Relaxed structures from a DFT study of Ti substituting for Ni at the Σ3 (112)[1-10] symmetric tilt grain boundary in CsCl-type NiAl

They can include metastable forms and reference structures, such as a clean host or a free molecule. Learned potentials proposed many of the starting structures, and made any amorphous part.

A periodic cell (Al64Ni63Ti), relaxed in r2SCAN:
128
Lattice="11.455 0 0 0 11.455 0 0 0 11.455" pbc="T T T"
Ni 2.814 0.002 0
Ni 5.726 0 0.001
Ti 11.453 0 0
Ni 11.45 2.82 -0.001
Ni 2.881 2.883 0
Ni 5.726 2.874 0.001
Ni 8.571 2.883 0.001
Ni 2.873 5.727 0
Ni 5.726 5.728 0.001
Ni 8.58 5.729 0.002
Ni 11.453 5.728 0.001
Ni 0.001 8.637 0.002
Ni 2.881 8.573 0
Ni 5.726 8.582 0.001
Ni 8.571 8.573 0.002
Ni 8.638 11.453 0.001
Al 4.306 1.434 1.435
Al 7.146 1.433 1.435
Al 1.432 4.308 1.434
Al 4.3 4.301 1.435
Al 7.152 4.302 1.436
Al 10.02 4.309 1.435
Al 1.433 7.147 1.435
Al 10.02 7.148 1.435
Al 4.299 7.154 1.436
Al 7.152 7.154 1.436
Al 4.306 10.023 1.435
Al 7.146 10.022 1.435
Al 1.504 1.508 1.505
Al 9.947 1.507 1.508
Al 1.505 9.948 1.508
Al 9.946 9.948 1.508
Ni 11.452 0.002 2.813
Ni 2.88 0.001 2.882
Ni 5.726 0.001 2.875
Ni 8.57 0 2.885
Ni 2.887 2.891 2.89
Ni 5.727 2.869 2.87
Ni 8.563 2.89 2.89
Ni 11.453 2.883 2.884
Ni 2.868 5.726 2.87
Ni 5.726 5.727 2.872
Ni 8.584 5.728 2.87
Ni 11.453 5.728 2.876
Ni 2.888 8.566 2.89
Ni 5.725 8.586 2.87
Ni 8.563 8.565 2.891
Ni 11.453 8.572 2.884
Al 1.431 1.433 4.307
Al 4.299 1.435 4.301
Al 7.153 1.435 4.303
Al 10.02 1.434 4.309
Al 1.433 4.301 4.302
Al 4.301 4.302 4.304
Al 7.151 4.303 4.304
Al 10.018 4.301 4.303
Al 1.434 7.154 4.302
Al 4.301 7.153 4.303
Al 7.15 7.153 4.303
Al 10.018 7.154 4.303
Al 1.431 10.023 4.308
Al 4.299 10.021 4.302
Al 7.152 10.02 4.302
Al 10.02 10.023 4.308
Ni 2.873 0.001 5.728
Ni 5.726 0 5.728
Ni 8.579 0 5.729
Ni 11.453 0 5.728
Ni 2.868 2.869 5.728
Ni 5.726 2.87 5.729
Ni 8.585 2.87 5.729
Ni 11.453 2.874 5.729
Ni 2.87 5.727 5.728
Ni 5.726 5.728 5.728
Ni 8.583 5.729 5.728
Ni 11.453 5.728 5.728
Ni 2.867 8.586 5.727
Ni 5.725 8.585 5.728
Ni 8.584 8.587 5.728
Ni 11.454 8.582 5.728
Al 1.431 1.433 7.149
Al 10.021 1.433 7.149
Al 1.432 10.022 7.148
Al 10.02 10.023 7.149
Al 4.3 1.436 7.155
Al 7.153 1.435 7.155
Al 1.434 4.301 7.154
Al 4.301 4.303 7.153
Al 7.151 4.303 7.153
Al 10.018 4.301 7.155
Al 1.434 7.154 7.154
Al 4.301 7.153 7.153
Al 7.15 7.153 7.153
Al 10.019 7.155 7.154
Al 4.299 10.02 7.154
Al 7.153 10.021 7.155
Ni 2.882 0.001 8.572
Ni 5.726 0 8.581
Ni 8.572 0 8.574
Ni -0.001 2.883 8.573
Ni 2.888 2.89 8.566
Ni 5.727 2.87 8.587
Ni 8.564 2.89 8.566
Ni -0.001 5.728 8.581
Ni 2.868 5.727 8.586
Ni 5.726 5.728 8.584
Ni 8.584 5.729 8.586
Ni -0.001 8.572 8.573
Ni 2.889 8.565 8.566
Ni 5.725 8.587 8.586
Ni 8.564 8.565 8.566
Ni 0 11.454 8.643
Al 1.506 1.508 9.949
Al 9.947 1.508 9.949
Al 1.506 9.948 9.948
Al 4.306 1.434 10.021
Al 7.147 1.433 10.022
Al 1.432 4.308 10.022
Al 4.301 4.301 10.021
Al 7.153 4.302 10.02
Al 10.019 4.309 10.021
Al 1.432 7.147 10.021
Al 10.02 7.148 10.022
Al 4.3 7.154 10.021
Al 7.152 7.155 10.021
Al 9.948 9.947 9.95
Al 4.306 10.023 10.022
Al 7.146 10.022 10.022

A periodic cell (Al64Ni63Ti, net moment 1.4 μB), relaxed in r2SCAN:
128
Lattice="11.455 0 0 0 11.455 0 0 0 11.455" pbc="T T T"
Ni 2.832 0.002 0.001
Ni 5.726 0 0.001
Ni 8.62 -0.001 0.001
Ti 11.454 0 0.001
Ni 11.451 2.837 0
Ni 2.881 2.883 0
Ni 5.726 2.875 0.001
Ni 8.571 2.883 0.001
Ni 2.873 5.727 0
Ni 5.726 5.728 0.001
Ni 8.578 5.729 0.002
Ni 11.454 5.728 0.001
Ni 0.001 8.618 0.002
Ni 2.881 8.573 0
Ni 5.726 8.581 0.001
Ni 8.571 8.573 0.002
Al 4.306 1.435 1.436
Al 7.146 1.434 1.436
Al 1.433 4.308 1.436
Al 4.3 4.301 1.436
Al 7.152 4.302 1.437
Al 10.019 4.309 1.436
Al 1.434 7.147 1.437
Al 10.019 7.147 1.436
Al 4.3 7.154 1.437
Al 7.152 7.154 1.437
Al 4.306 10.021 1.436
Al 7.145 10.021 1.436
Al 1.502 1.506 1.503
Al 9.95 1.504 1.504
Al 1.502 9.951 1.504
Al 9.95 9.951 1.504
Ni 11.453 0.002 2.831
Ni 2.88 0.001 2.882
Ni 5.726 0.001 2.876
Ni 8.57 0 2.884
Ni 2.887 2.89 2.889
Ni 5.727 2.869 2.871
Ni 8.564 2.889 2.889
Ni 11.453 2.883 2.884
Ni 2.868 5.726 2.871
Ni 5.726 5.727 2.872
Ni 8.584 5.728 2.87
Ni 11.453 5.728 2.877
Ni 2.888 8.566 2.89
Ni 5.725 8.586 2.87
Ni 8.565 8.567 2.89
Ni 11.453 8.572 2.883
Al 1.433 1.434 4.308
Al 4.299 1.436 4.301
Al 7.153 1.436 4.303
Al 10.019 1.435 4.309
Al 1.434 4.301 4.302
Al 4.302 4.302 4.304
Al 7.151 4.303 4.304
Al 10.018 4.301 4.303
Al 1.434 7.155 4.302
Al 4.301 7.153 4.303
Al 7.151 7.153 4.303
Al 10.018 7.154 4.303
Al 1.433 10.021 4.308
Al 4.299 10.021 4.302
Al 7.152 10.02 4.302
Al 10.019 10.021 4.308
Ni 2.874 0.001 5.728
Ni 5.726 0 5.728
Ni 8.578 0 5.729
Ni 11.453 0 5.728
Ni 2.868 2.869 5.729
Ni 5.727 2.87 5.729
Ni 8.585 2.87 5.729
Ni 11.453 2.875 5.728
Ni 2.869 5.727 5.728
Ni 5.726 5.728 5.728
Ni 8.583 5.729 5.728
Ni 11.454 5.728 5.728
Ni 2.867 8.586 5.728
Ni 5.725 8.586 5.728
Ni 8.584 8.587 5.728
Ni 11.454 8.581 5.728
Al 1.433 1.434 7.148
Al 10.019 1.434 7.149
Al 1.433 10.021 7.148
Al 10.019 10.021 7.149
Al 4.3 1.436 7.155
Al 7.153 1.435 7.155
Al 1.434 4.301 7.154
Al 4.301 4.303 7.153
Al 7.151 4.303 7.153
Al 10.018 4.301 7.155
Al 1.434 7.154 7.154
Al 4.301 7.153 7.153
Al 7.15 7.153 7.153
Al 10.018 7.155 7.154
Al 4.299 10.02 7.154
Al 7.153 10.02 7.155
Ni -0.001 -0.001 8.625
Ni 2.881 0.001 8.572
Ni 5.726 0 8.58
Ni 8.572 0 8.574
Ni -0.001 2.883 8.573
Ni 2.887 2.889 8.567
Ni 5.727 2.87 8.586
Ni 8.565 2.889 8.567
Ni -0.001 5.728 8.58
Ni 2.868 5.727 8.586
Ni 5.726 5.728 8.585
Ni 8.584 5.729 8.586
Ni -0.001 8.572 8.573
Ni 2.888 8.567 8.567
Ni 5.725 8.587 8.586
Ni 8.565 8.566 8.567
Al 4.306 1.435 10.021
Al 7.146 1.435 10.021
Al 1.502 1.504 9.953
Al 9.95 1.505 9.952
Al 1.433 4.308 10.021
Al 4.3 4.301 10.02
Al 7.152 4.302 10.02
Al 10.018 4.309 10.02
Al 1.433 7.147 10.02
Al 10.019 7.148 10.021
Al 4.3 7.154 10.02
Al 7.152 7.155 10.02
Al 1.502 9.952 9.952
Al 4.306 10.021 10.021
Al 7.146 10.021 10.021
Al 9.95 9.95 9.953

A periodic cell (Al88Ni87Ti), relaxed in r2SCAN with the first 24 atoms held:
176
Lattice="8.0999 4.9602 0 -8.0999 4.9602 0 0 0 25.9508" pbc="T T T"
Al -1.013 0.835 0
Ni -5.063 3.319 0
Ni -1.013 3.319 0
Ni 3.037 3.319 0
Al -5.063 5.794 0
Al -1.012 5.795 0
Al 3.037 5.795 0
Ni -1.012 8.279 0
Al -3.038 2.48 1.306
Al 1.012 2.48 1.306
Ni -7.088 4.926 1.26
Ni -3.038 4.926 1.26
Ni 1.012 4.926 1.26
Ni 5.063 4.926 1.26
Al -3.037 7.44 1.306
Al 1.012 7.44 1.306
Al -3.038 2.48 24.645
Al 1.012 2.48 24.645
Al -3.037 7.44 24.645
Al 1.012 7.44 24.645
Ni -7.088 4.926 24.691
Ni -3.038 4.926 24.691
Ni 1.012 4.926 24.691
Ni 5.063 4.926 24.691
Ni -1.014 1.646 2.349
Ni -5.064 6.607 2.349
Ni -1.012 6.607 2.35
Ni 3.038 6.606 2.349
Al -5.064 4.138 2.375
Al -1.011 4.138 2.376
Al 3.037 4.137 2.38
Al -1.012 9.098 2.38
Al 1.01 0.835 3.557
Ni -3.037 3.328 3.564
Ni 1.012 3.331 3.578
Ni 5.062 3.326 3.581
Al -3.038 5.792 3.55
Al 1.014 5.795 3.557
Al 5.062 5.789 3.553
Ni 1.013 8.292 3.577
Al -1.013 2.493 4.712
Al 3.034 2.495 4.717
Ni -5.066 4.979 4.714
Ni -1.011 4.979 4.714
Ni 3.039 4.979 4.726
Ni 7.085 4.979 4.726
Al -1.01 7.455 4.717
Al 3.038 7.453 4.712
Ni 1.007 1.689 5.879
Al -3.038 4.145 5.872
Al 1.012 4.159 5.902
Al 5.062 4.151 5.903
Ni -3.038 6.634 5.865
Ni 1.018 6.648 5.877
Ni 5.062 6.634 5.864
Al 1.013 9.12 5.901
Al -5.069 5.798 7.042
Al -1.007 5.798 7.041
Al -1.015 0.834 7.056
Ni -5.055 3.307 7.064
Ni -1.019 3.307 7.066
Ni 3.033 3.311 7.077
Al 3.04 5.794 7.056
Ni -1.008 8.272 7.077
Al -3.038 2.477 8.221
Al 1.003 2.506 8.237
Ni -3.038 4.948 8.16
Ni -7.083 4.984 8.231
Ni 1.007 4.985 8.232
Ni 5.062 4.951 8.244
Al -3.038 7.452 8.218
Al 1.023 7.466 8.236
Ni -1.019 1.657 9.387
Al -5.061 4.148 9.382
Al -1.014 4.148 9.382
Al 3.029 4.156 9.401
Ni -5.082 6.623 9.368
Ni -0.993 6.624 9.367
Ni 3.042 6.616 9.386
Al -1.004 9.117 9.4
Al -3.037 5.772 10.423
Al 1.02 0.854 10.581
Ni -3.037 3.303 10.567
Ni 5.062 3.3 10.608
Ni 0.98 3.361 10.623
Al 1.005 5.814 10.581
Al 5.062 5.78 10.576
Ni 1.045 8.321 10.623
Al 2.983 2.548 11.648
Al -0.959 7.509 11.648
Al -1.016 2.489 11.66
Ni -5.002 5.027 11.703
Ni -1.073 5.028 11.704
Ni 3.02 5.033 11.708
Ni 7.106 5.032 11.708
Al 3.04 7.45 11.66
Ni 0.999 1.675 12.974
Al -3.037 3.901 12.975
Al 5.062 4.127 12.975
Al 0.969 4.169 12.976
Ti -3.039 6.417 12.976
Ni 5.061 6.523 12.974
Ni 1.022 6.634 12.973
Al 1.056 9.129 12.975
Ni -5.001 5.027 14.246
Ni -1.075 5.026 14.246
Ni 3.019 5.031 14.241
Ni 7.105 5.031 14.24
Al -1.017 2.489 14.291
Al 2.982 2.547 14.303
Al 3.039 7.449 14.29
Al -0.96 7.507 14.303
Ni 5.061 3.301 15.342
Ni 0.979 3.361 15.327
Ni 1.044 8.32 15.327
Al 1.019 0.853 15.368
Ni -3.039 3.303 15.383
Al 1.004 5.813 15.368
Al 5.062 5.78 15.374
Al -3.037 5.772 15.528
Al 3.028 4.157 16.549
Al -1.004 9.117 16.55
Ni -1.019 1.657 16.564
Al -5.062 4.148 16.568
Al -1.015 4.148 16.568
Ni -5.083 6.623 16.584
Ni -0.994 6.625 16.583
Ni 3.042 6.617 16.564
Al -3.038 2.478 17.729
Al 1.002 2.506 17.713
Ni -7.082 4.986 17.72
Ni 1.008 4.985 17.719
Ni 5.062 4.951 17.707
Al -3.037 7.452 17.733
Al 1.022 7.466 17.713
Ni -3.038 4.948 17.791
Al -1.015 0.834 18.894
Ni -5.056 3.307 18.886
Ni -1.02 3.307 18.885
Ni 3.033 3.312 18.873
Al -5.068 5.798 18.909
Al -1.007 5.799 18.909
Al 3.039 5.794 18.894
Ni -1.008 8.272 18.873
Al 1.011 4.159 20.049
Al 5.062 4.15 20.047
Al 1.012 9.119 20.049
Ni 1.006 1.688 20.072
Al -3.038 4.144 20.079
Ni -3.038 6.633 20.085
Ni 1.017 6.648 20.072
Ni 5.062 6.633 20.086
Al -1.014 2.492 21.239
Al 3.034 2.494 21.234
Ni -5.066 4.978 21.236
Ni -1.011 4.978 21.236
Ni 3.038 4.978 21.224
Ni 7.085 4.979 21.224
Al -1.01 7.454 21.234
Al 3.037 7.452 21.239
Al 1.01 0.834 22.394
Ni -3.038 3.327 22.386
Ni 1.011 3.331 22.373
Ni 5.062 3.325 22.369
Al -3.038 5.792 22.401
Al 1.014 5.794 22.394
Al 5.062 5.789 22.398
Ni 1.013 8.291 22.373
Ni -1.013 1.646 23.602
Al -5.065 4.138 23.575
Al -1.011 4.138 23.575
Al 3.037 4.137 23.571
Ni -5.064 6.607 23.601
Ni -1.012 6.607 23.601
Ni 3.038 6.606 23.601
Al -1.013 9.097 23.571

A periodic cell (Al88Ni87Ti), relaxed in r2SCAN with the first 24 atoms held:
176
Lattice="8.0999 4.9602 0 -8.0999 4.9602 0 0 0 25.9508" pbc="T T T"
Al -1.013 0.835 0
Ni -5.063 3.319 0
Ni -1.013 3.319 0
Ni 3.037 3.319 0
Al -5.063 5.794 0
Al -1.012 5.795 0
Al 3.037 5.795 0
Ni -1.012 8.279 0
Al -3.038 2.48 1.306
Al 1.012 2.48 1.306
Ni -7.088 4.926 1.26
Ni -3.038 4.926 1.26
Ni 1.012 4.926 1.26
Ni 5.063 4.926 1.26
Al -3.037 7.44 1.306
Al 1.012 7.44 1.306
Al -3.038 2.48 24.645
Al 1.012 2.48 24.645
Al -3.037 7.44 24.645
Al 1.012 7.44 24.645
Ni -7.088 4.926 24.691
Ni -3.038 4.926 24.691
Ni 1.012 4.926 24.691
Ni 5.063 4.926 24.691
Ni -1.013 1.652 2.347
Al -5.063 4.145 2.38
Al -1.013 4.143 2.375
Al 3.037 4.145 2.38
Ni -5.063 6.613 2.352
Ni -1.013 6.611 2.35
Ni 3.037 6.613 2.352
Al -1.012 9.103 2.378
Al 1.012 0.841 3.555
Ni -3.036 3.338 3.572
Ni 1.01 3.337 3.572
Ni 5.061 3.338 3.576
Al -3.04 5.801 3.553
Al 1.014 5.801 3.553
Al 5.062 5.801 3.555
Ni 1.014 8.298 3.577
Al -1.013 2.505 4.71
Al 3.035 2.512 4.718
Ni -5.063 4.997 4.728
Ni -1.014 4.992 4.715
Ni 3.037 4.997 4.728
Ni 7.087 4.988 4.72
Al -1.013 7.469 4.712
Al 3.039 7.472 4.718
Ni 1.008 1.702 5.872
Al -3.037 4.173 5.89
Al 1.01 4.173 5.889
Al 5.06 4.173 5.897
Ni -3.037 6.661 5.865
Ni 1.01 6.659 5.865
Ni 5.066 6.662 5.872
Al 1.015 9.133 5.897
Al -1.013 0.851 7.038
Al -1.013 5.82 7.039
Ni -5.051 3.348 7.08
Ni -1.014 3.322 7.07
Ni 3.026 3.348 7.08
Al -5.062 5.833 7.052
Al 3.036 5.833 7.052
Ni -1.013 8.281 7.077
Al -3.033 2.53 8.239
Al 1.006 2.53 8.239
Ni -7.079 5.01 8.214
Ni -3.029 5.004 8.196
Ni 1.004 5.005 8.195
Ni 5.052 5.01 8.215
Al -3.046 7.491 8.222
Al 1.02 7.492 8.222
Ni -1.013 1.651 9.353
Al -5.049 4.198 9.398
Al -1.013 4.157 9.367
Al 3.022 4.198 9.398
Ni -1.013 6.621 9.386
Ni -5.096 6.677 9.39
Ni 3.069 6.677 9.391
Al -1.012 9.137 9.367
Al -3.097 5.875 10.515
Al 1.07 5.874 10.517
Al 1.016 0.876 10.57
Ni 5.035 3.394 10.576
Al 5.058 5.837 10.571
Ni 1.041 8.354 10.577
Ni -3.009 3.41 10.667
Ni 0.982 3.408 10.667
Al -1.014 2.417 11.639
Al -1.012 7.62 11.615
Al 3.038 2.534 11.668
Ni 7.087 5.027 11.68
Ni -5.071 5.053 11.726
Ni 3.045 5.051 11.726
Al 3.036 7.494 11.669
Ti -1.015 5.061 11.945
Ni -3.029 6.562 12.945
Ni 1.001 6.562 12.945
Ni 1.02 1.626 12.974
Al 5.05 4.123 12.97
Ni 5.049 6.585 12.975
Al 1.023 9.083 12.971
Al -3.194 4.072 13.077
Al 1.166 4.073 13.076
Ni 7.086 4.981 14.204
Al -1.014 7.388 14.231
Al 3.046 2.431 14.299
Al -1.014 2.49 14.254
Ni -1.015 4.945 14.31
Ni -5.103 4.954 14.297
Ni 3.074 4.955 14.296
Al 3.024 7.391 14.3
Ni 5.078 3.294 15.316
Ni 0.992 8.255 15.317
Al 0.991 0.809 15.371
Ni -3.041 3.285 15.39
Ni 1.013 3.283 15.39
Al -3.049 5.771 15.376
Al 1.021 5.77 15.376
Al 5.081 5.77 15.371
Al -1.014 9.074 16.521
Ni -1.014 1.627 16.55
Al -5.08 4.092 16.561
Al -1.013 4.106 16.6
Al 3.052 4.092 16.56
Ni -5.071 6.555 16.581
Ni -1.014 6.589 16.55
Ni 3.043 6.554 16.582
Al -3.037 2.45 17.731
Al 1.009 2.45 17.731
Ni -7.1 4.931 17.718
Ni -3.053 4.93 17.719
Ni 1.027 4.93 17.719
Ni 5.073 4.931 17.718
Al -3.036 7.415 17.703
Al 1.009 7.414 17.704
Ni -1.013 8.238 18.849
Al -1.014 0.806 18.892
Ni -5.07 3.263 18.873
Ni -1.013 3.277 18.893
Ni 3.043 3.264 18.873
Al -5.07 5.754 18.901
Al -1.013 5.766 18.89
Al 3.043 5.754 18.902
Al 1.015 4.125 20.05
Al 5.066 4.124 20.046
Al 1.007 9.084 20.047
Ni 1.01 1.65 20.084
Al -3.042 4.126 20.05
Ni -3.042 6.612 20.068
Ni 1.015 6.612 20.069
Ni 5.062 6.611 20.084
Al -1.014 2.473 21.24
Al 3.038 2.471 21.234
Ni -5.068 4.955 21.224
Ni -1.014 4.961 21.22
Ni 3.04 4.955 21.225
Ni 7.086 4.956 21.219
Al -1.013 7.434 21.222
Al 3.035 7.431 21.235
Al 1.01 0.818 22.397
Ni -3.041 3.317 22.375
Ni 1.015 3.316 22.375
Ni 5.063 3.317 22.373
Al -3.038 5.779 22.392
Al 1.012 5.779 22.392
Al 5.063 5.778 22.398
Ni 1.01 8.277 22.373
Ni -1.013 1.641 23.606
Al -5.064 4.131 23.571
Al -1.013 4.132 23.57
Al 3.038 4.131 23.572
Ni -5.062 6.6 23.602
Ni -1.013 6.601 23.595
Ni 3.036 6.6 23.602
Al -1.013 9.092 23.569

A periodic cell (Al88Ni87Ti), relaxed in r2SCAN with the first 24 atoms held:
176
Lattice="8.0999 4.9602 0 -8.0999 4.9602 0 0 0 25.9508" pbc="T T T"
Al -1.013 0.835 0
Ni -5.063 3.319 0
Ni -1.013 3.319 0
Ni 3.037 3.319 0
Al -5.063 5.794 0
Al -1.012 5.795 0
Al 3.037 5.795 0
Ni -1.012 8.279 0
Al -3.038 2.48 1.306
Al 1.012 2.48 1.306
Ni -7.088 4.926 1.26
Ni -3.038 4.926 1.26
Ni 1.012 4.926 1.26
Ni 5.063 4.926 1.26
Al -3.037 7.44 1.306
Al 1.012 7.44 1.306
Al -3.038 2.48 24.645
Al 1.012 2.48 24.645
Al -3.037 7.44 24.645
Al 1.012 7.44 24.645
Ni -7.088 4.926 24.691
Ni -3.038 4.926 24.691
Ni 1.012 4.926 24.691
Ni 5.063 4.926 24.691
Ni -5.064 6.603 2.343
Ni -1.013 6.602 2.343
Ni -1.014 1.645 2.351
Al -5.063 4.133 2.377
Al -1.013 4.132 2.377
Al 3.036 4.137 2.38
Ni 3.038 6.605 2.351
Al -1.011 9.097 2.38
Al -3.038 5.782 3.539
Al 1.01 0.828 3.555
Ni -3.037 3.321 3.573
Ni 1.007 3.325 3.581
Ni 5.062 3.323 3.574
Al 1.013 5.788 3.555
Al 5.062 5.789 3.562
Ni 1.018 8.286 3.581
Al -1.017 2.483 4.723
Al 3.032 2.487 4.704
Ni -5.056 4.972 4.715
Ni -1.021 4.972 4.716
Ni 3.035 4.97 4.73
Ni 7.089 4.969 4.73
Al -1.009 7.447 4.704
Al 3.041 7.444 4.723
Ni -3.039 6.619 5.835
Ni 1.017 1.674 5.874
Al -3.038 4.133 5.896
Al 1.001 4.148 5.901
Al 5.062 4.146 5.894
Ni 1.006 6.634 5.873
Ni 5.061 6.614 5.91
Al 1.023 9.108 5.9
Ni 3.027 3.296 7.044
Al -5.056 5.783 7.043
Al -1.021 5.783 7.043
Ni -1.002 8.257 7.043
Al -1.005 0.827 7.055
Ni -5.057 3.299 7.085
Ni -1.02 3.299 7.085
Al 3.028 5.787 7.056
Al -3.038 7.4 8.131
Al -3.038 2.475 8.246
Al 1.008 2.482 8.236
Ni -3.038 4.939 8.217
Ni -7.035 4.983 8.231
Ni 0.958 4.983 8.232
Al 1.015 7.442 8.236
Ni 5.062 4.922 8.272
Al 2.928 4.155 9.345
Al -0.904 9.114 9.345
Ni -0.997 1.644 9.389
Al -5.056 4.126 9.412
Al -1.021 4.125 9.412
Ni -5.031 6.618 9.405
Ni -1.047 6.618 9.406
Ni 3.019 6.604 9.39
Al 1.007 0.802 10.6
Ni 0.978 3.294 10.63
Ti 5.061 3.335 10.616
Al -3.039 5.688 10.598
Al 1.016 5.763 10.6
Al 5.062 5.906 10.586
Ni 1.045 8.253 10.63
Ni -3.038 3.313 10.657
Al -1.012 2.441 11.695
Al 2.929 2.394 11.737
Ni -5.068 4.934 11.727
Ni -1.008 4.933 11.728
Ni 3.092 4.913 11.698
Ni 7.033 4.913 11.697
Al -0.907 7.355 11.738
Al 3.035 7.403 11.696
Ni -3.04 6.625 12.946
Ni 0.972 1.635 13.004
Al -3.039 4.138 13.017
Al 1.008 4.131 12.992
Ni 1.049 6.593 13.003
Ni 5.059 6.617 12.995
Al 1.015 9.091 12.992
Al 5.063 4.151 13.122
Al -1.026 2.526 14.309
Al 3.045 2.52 14.331
Ni -5.067 5.042 14.25
Ni -1.011 5.043 14.251
Ni 3.008 5.04 14.257
Ni 7.114 5.041 14.256
Al -1.023 7.481 14.331
Al 3.047 7.486 14.309
Ni 1.008 3.359 15.348
Ni 1.014 8.32 15.349
Al 1.017 0.865 15.394
Ni -3.039 3.35 15.382
Ni 5.061 3.347 15.421
Al -3.039 5.818 15.374
Al 1.006 5.825 15.394
Al 5.062 5.818 15.391
Ni -1.011 1.678 16.583
Al -5.064 4.172 16.557
Al -1.013 4.172 16.558
Al 3.03 4.175 16.566
Ni -5.058 6.629 16.589
Ni -1.02 6.629 16.588
Ni 3.033 6.637 16.583
Al -1.007 9.136 16.566
Al -3.039 2.503 17.726
Al 1.014 2.512 17.721
Ni -7.085 4.991 17.735
Ni -3.038 4.981 17.733
Ni 1.009 4.991 17.735
Ni 5.062 4.98 17.742
Al -3.038 7.461 17.741
Al 1.009 7.473 17.721
Al -1.011 0.845 18.907
Ni -5.064 3.318 18.873
Ni -1.013 3.317 18.873
Ni 3.034 3.317 18.884
Al -5.062 5.804 18.909
Al -1.014 5.804 18.909
Al 3.034 5.806 18.906
Ni -1.01 8.277 18.884
Ni 1.013 1.691 20.081
Al -3.039 4.157 20.055
Al 1.01 4.163 20.056
Al 5.062 4.158 20.059
Ni -3.039 6.643 20.087
Ni 5.062 6.643 20.078
Ni 1.01 6.651 20.082
Al 1.014 9.123 20.056
Al -1.013 2.499 21.236
Al 3.037 2.499 21.24
Ni -5.062 4.983 21.23
Ni -1.016 4.983 21.23
Ni 3.036 4.984 21.229
Ni 7.088 4.984 21.23
Al -1.013 7.459 21.24
Al 3.037 7.459 21.236
Al 1.013 0.836 22.397
Ni -3.038 3.331 22.375
Ni 1.012 3.333 22.376
Ni 5.062 3.332 22.378
Al -3.038 5.794 22.401
Al 1.012 5.796 22.397
Al 5.062 5.795 22.397
Ni 1.013 8.293 22.375
Ni -1.013 1.649 23.602
Al -5.063 4.14 23.573
Al -1.014 4.139 23.573
Al 3.037 4.14 23.573
Ni -5.062 6.61 23.603
Ni -1.013 6.609 23.603
Ni 3.037 6.609 23.601
Al -1.012 9.101 23.573
